Relaxed surfaces of CdBe2Te3 (P42/mnm)

Miller indices refer to the conventional cell with roughly a = 7.2 Å, c = 12.5 Å. A slab's termination, or an adsorbate's site, needn't be the most stable one. Unless it was free, the lattice is the bulk crystal's, which may come from another functional.

A (100) slab (16 Be, 8 Cd and 24 Te atoms), relaxed in r2SCAN+rVV10:
48
Lattice="7.1766 0 0 0 12.6521 0 0 0 26.3609" pbc="T T F"
Te 4.982 2.383 7.097
Te 4.982 10.269 7.097
Te 5.492 6.326 7.369
Be 2.798 2.09 7.861
Be 2.798 10.562 7.861
Te 1.651 0 8.02
Cd 2.871 6.326 8.022
Cd 5.822 0 8.245
Te 1.401 3.979 8.307
Te 1.401 8.673 8.307
Be 5.995 4.175 8.393
Be 5.995 8.477 8.393
Be 1.17 4.17 10.783
Be 1.17 8.482 10.783
Cd 1.182 0 10.88
Te 5.894 3.978 10.859
Te 5.894 8.674 10.859
Te 5.543 0 11.121
Te 2.008 6.326 11.6
Te 2.293 2.336 11.916
Cd 4.867 6.326 11.909
Te 2.293 10.316 11.916
Be 4.768 2.145 11.978
Be 4.768 10.508 11.978
Be 2.408 2.145 14.382
Te 4.884 2.336 14.445
Te 4.884 10.316 14.445
Be 2.408 10.508 14.382
Cd 2.31 6.326 14.452
Te 5.169 6.326 14.761
Te 1.634 0 15.24
Cd 5.994 0 15.481
Te 1.283 3.978 15.502
Te 1.283 8.674 15.502
Be 6.006 4.17 15.578
Be 6.006 8.482 15.578
Be 1.181 4.175 17.968
Be 1.181 8.477 17.968
Cd 1.354 0 18.116
Te 5.776 3.979 18.054
Te 5.776 8.673 18.054
Te 5.526 0 18.341
Cd 4.306 6.326 18.338
Be 4.379 2.09 18.5
Be 4.379 10.562 18.5
Te 1.684 6.326 18.992
Te 2.195 2.383 19.264
Te 2.195 10.269 19.264

A (101) slab (16 Be, 8 Cd and 24 Te atoms), relaxed in r2SCAN+rVV10:
48
Lattice="7.1766 0 0 0 14.5458 0 0 0 25.1621" pbc="T T F"
Te 1.485 0.433 7.183
Te 2.103 7.706 7.183
Te 5.454 3.144 7.411
Te 5.311 10.417 7.411
Be 6.482 1.06 7.8
Be 4.283 8.333 7.8
Cd 2.828 2.661 8.081
Cd 0.761 9.934 8.081
Be 6.143 4.416 9.344
Te 5.009 6.629 9.333
Be 4.622 11.689 9.344
Te 5.756 13.902 9.333
Be 2.511 6.778 9.421
Be 1.078 14.051 9.421
Te 1.441 4.577 9.574
Te 2.148 11.85 9.574
Te 1.885 0.913 11.291
Te 1.704 8.186 11.291
Cd 4.748 0.876 11.431
Cd 6.017 8.149 11.431
Be 1.114 3.222 11.627
Te 5.817 3.436 11.616
Be 2.474 10.495 11.627
Te 4.948 10.709 11.616
Te 2.229 4.219 13.546
Be 4.702 4.433 13.535
Te 1.36 11.492 13.546
Be 6.062 11.706 13.535
Cd 1.16 6.779 13.731
Cd 2.429 14.052 13.731
Te 5.473 6.742 13.871
Te 5.292 14.015 13.871
Te 5.029 3.078 15.588
Te 5.736 10.351 15.588
Be 6.099 0.877 15.741
Be 4.666 8.15 15.741
Te 1.421 1.027 15.829
Be 2.554 3.24 15.818
Te 2.167 8.3 15.829
Be 1.034 10.513 15.818
Cd 6.416 4.994 17.081
Cd 4.349 12.267 17.081
Be 2.894 6.595 17.362
Be 0.695 13.868 17.362
Te 1.866 4.512 17.751
Te 1.723 11.785 17.751
Te 5.073 7.222 17.979
Te 5.692 14.495 17.979

A (201) slab (24 Be, 12 Cd and 36 Te atoms), relaxed in r2SCAN+rVV10:
72
Lattice="7.1766 0 0 0 26.3022 0 0 0 25.7674" pbc="T T F"
Te 5.292 26.031 7.288
Te 2.095 23.332 7.577
Cd 0.734 25.681 8.027
Te 5.789 3.562 8.08
Be 4.263 24.079 8.09
Be 4.748 1.516 8.851
Te 2.163 1.633 8.901
Be 0.783 3.577 8.944
Te 5.404 18.882 8.926
Te 1.434 16.209 9.271
Te 5.825 8.085 9.365
Te 1.947 5.53 9.685
Cd 2.772 18.579 9.661
Be 6.441 16.949 9.785
Cd 4.942 5.504 9.86
Te 4.97 22.743 9.963
Be 2.477 22.927 9.965
Be 0.813 7.588 10.089
Be 6.096 20.592 10.482
Te 1.392 20.821 10.599
Te 5.334 11.777 10.67
Te 2.223 9.264 11.059
Be 4.804 9.428 11.101
Be 2.469 0.771 11.227
Cd 0.808 11.637 11.242
Te 4.931 0.968 11.256
Te 1.669 24.755 11.429
Cd 5.984 24.727 11.624
Te 5.768 15.646 11.695
Be 1.09 15.849 11.674
Be 4.651 13.473 12.241
Te 2.191 13.761 12.336
Cd 2.457 4.748 12.424
Te 5.295 4.72 12.62
Te 1.356 2.218 12.842
Be 6.053 2.397 12.859
Be 1.123 19.989 12.909
Te 5.82 20.168 12.925
Te 1.881 17.666 13.148
Cd 4.72 17.638 13.344
Te 4.986 8.625 13.432
Be 2.526 8.913 13.526
Be 6.087 6.537 14.094
Te 1.408 6.74 14.072
Cd 1.193 23.961 14.143
Te 5.507 23.934 14.339
Cd 6.369 10.749 14.525
Te 2.246 21.417 14.512
Be 4.708 21.615 14.54
Be 2.373 12.958 14.666
Te 4.954 13.122 14.708
Te 1.843 10.609 15.098
Te 5.784 1.565 15.169
Be 1.081 1.794 15.286
Be 6.363 14.798 15.679
Be 4.7 25.762 15.803
Te 2.207 25.945 15.804
Cd 2.234 16.882 15.907
Be 0.736 5.437 15.982
Cd 4.405 3.807 16.106
Te 5.229 16.856 16.082
Te 1.351 14.301 16.403
Te 5.743 6.177 16.496
Te 1.772 3.504 16.841
Be 6.394 18.809 16.823
Te 5.014 20.753 16.867
Be 2.428 20.87 16.917
Te 1.388 18.824 17.688
Cd 6.443 23.008 17.74
Be 2.914 24.61 17.677
Te 5.082 25.356 18.19
Te 1.885 22.658 18.479

A (001) slab (8 Be, 4 Cd and 12 Te atoms), relaxed in r2SCAN+rVV10:
24
Lattice="7.1766 0 0 0 7.1766 0 0 0 25.3961" pbc="T T F"
Te 5.852 1.325 7.052
Te 1.325 5.852 7.052
Be 0.87 0.87 7.802
Be 6.306 6.306 7.802
Te 2.026 2.026 9.547
Cd 4.904 2.273 9.459
Cd 2.273 4.904 9.459
Te 5.15 5.15 9.547
Be 1.19 1.19 11.697
Be 5.987 5.987 11.697
Te 5.896 1.281 11.864
Te 1.281 5.896 11.864
Te 2.308 2.308 13.532
Te 4.869 4.869 13.532
Be 4.778 2.398 13.699
Be 2.398 4.778 13.699
Te 5.615 1.562 15.849
Te 1.562 5.615 15.849
Cd 1.315 1.315 15.937
Cd 5.861 5.861 15.937
Be 4.459 2.718 17.594
Be 2.718 4.459 17.594
Te 2.263 2.263 18.344
Te 4.913 4.913 18.344
